Relaxed structures: amorphous Ta52Ti48 oxide

A learned potential made each cell by melting and quenching, and DFT then relaxed it at 0 K.

A cell of the glass, with its volume free (O70Ta16Ti15), relaxed in r2SCAN+rVV10:
101
Lattice="10.62 0 0 0 10.62 0 0 0 10.62" pbc="T T T"
O 3.577 6.93 0.033
O 2.099 9.027 0.053
Ti 4.225 9.405 0.064
O 4.388 4.073 0.213
O 1.581 5.102 0.178
O 4.079 0.467 0.471
O 0.427 0.662 0.594
Ta 1.805 7.089 0.654
Ti 6.904 2.217 0.94
O 6.086 6.46 0.914
O 2.383 2.667 0.964
Ta 10.041 2.117 1.126
Ti 6.908 8.535 1.237
O 7.231 3.905 1.358
O 4.947 8.802 1.848
Ti 1.773 4.014 1.903
O 7.598 9.916 2.096
O 8.508 1.669 2.161
O 10.534 3.608 2.222
Ti 7.21 5.631 2.229
O 0.703 6.383 2.21
O 5.845 1.614 2.28
O 7.921 7.389 2.308
O 2.483 7.934 2.303
O 9.914 9.038 2.686
O 2.549 10.466 2.775
O 2.977 5.038 2.861
O 8.977 5.416 2.967
O 0.056 1.068 3.083
Ti 9.685 7.317 3.17
Ta 8.987 0.017 3.363
Ta 3.771 9.074 3.39
O 1.916 2.854 3.503
O 5.086 3.426 3.849
O 6.307 5.774 3.773
Ti 2.062 6.6 3.757
Ta 1.838 0.969 4.108
Ti 9.384 3.978 4.103
O 5.125 10.213 4.133
Ta 5.701 1.401 4.175
O 7.486 0.742 4.376
O 3.627 7.438 4.376
O 3.637 1.633 4.494
Ti 3.342 3.7 4.5
O 7.732 3.545 4.562
O 0.577 7.357 4.589
O 8.707 7.618 4.75
Ti 6.158 4.497 5.024
O 1.833 5.146 5.013
O 2.691 9.745 5.126
O 9.805 10.244 5.08
O 10.491 2.969 5.241
O 9.835 5.249 5.425
O 4.344 5.066 5.607
O 1.217 0.956 5.995
O 5.773 2.364 5.996
Ti 9.82 7.121 6.011
O 2.506 3.148 6.171
Ta 0.771 4.26 6.335
O 5.121 8.497 6.629
O 6.498 5.306 6.724
Ti 10.335 10.411 6.787
Ta 3.325 9.292 6.91
Ta 4.542 6.42 7.04
O 2.891 7.414 7.025
O 3.798 0.709 7.054
O 10.195 8.554 7.144
O 8.806 0.698 7.342
O 8.613 6.588 7.438
O 0.572 5.851 7.541
Ta 2.246 1.754 7.586
Ta 5.634 1.908 7.848
O 9.567 3.863 7.785
O 1.667 9.929 7.816
O 6.176 0.202 7.944
O 7.376 2.856 8.034
Ti 7.825 4.945 8.046
O 1.378 3.587 8.17
O 7.804 8.8 8.172
O 0.3 1.25 8.288
Ti 6.079 8.955 8.343
O 3.957 5.317 8.393
O 3.953 2.69 8.486
Ta 9.114 2.097 8.568
O 5.602 7.085 8.623
O 4.013 9.347 8.821
Ta 9.215 7.778 9.034
Ta 0.311 4.98 9.27
O 6.662 4.869 9.383
O 10.107 9.525 9.439
O 2.391 1.234 9.479
O 9.158 5.66 9.539
Ta 1.118 10.321 9.733
O 0.484 7.093 9.837
O 5.793 2.04 10.032
O 10.29 3.227 10.134
Ta 5.041 5.643 10.099
O 8.479 1.636 10.342
O 6.054 9.233 10.253
Ti 3.831 2.238 10.404
O 8.266 7.99 10.564
